Relaxed surfaces of LiY2CuSe4 (P2/m)

Miller indices refer to the conventional cell with roughly a = 7.0 Å, b = 4.1 Å, c = 13.1 Å, beta = 100.4°. A slab's termination, or an adsorbate's site, needn't be the most stable one. Unless it was free, the lattice is the bulk crystal's, which may come from another functional.

A (001) slab (2 Cu, 2 Li, 8 Se and 4 Y atoms), relaxed in r2SCAN:
16
Lattice="4.0651 0 0 0 7.0466 0 0 0 26.5417" pbc="T T F"
Cu 0 2.319 8.07
Se 2.033 3.53 8.285
Se 0 7.035 8.393
Y 2.033 1.134 10.042
Y 0 4.722 10.011
Se 0 2.374 11.663
Se 2.033 5.842 11.66
Li 0 0 13.271
Li 2.033 3.523 13.271
Se 2.033 1.204 14.881
Se 0 4.673 14.878
Y 0 2.325 16.531
Y 2.033 5.912 16.499
Se 0 0.011 18.149
Se 2.033 3.517 18.257
Cu 0 4.728 18.472
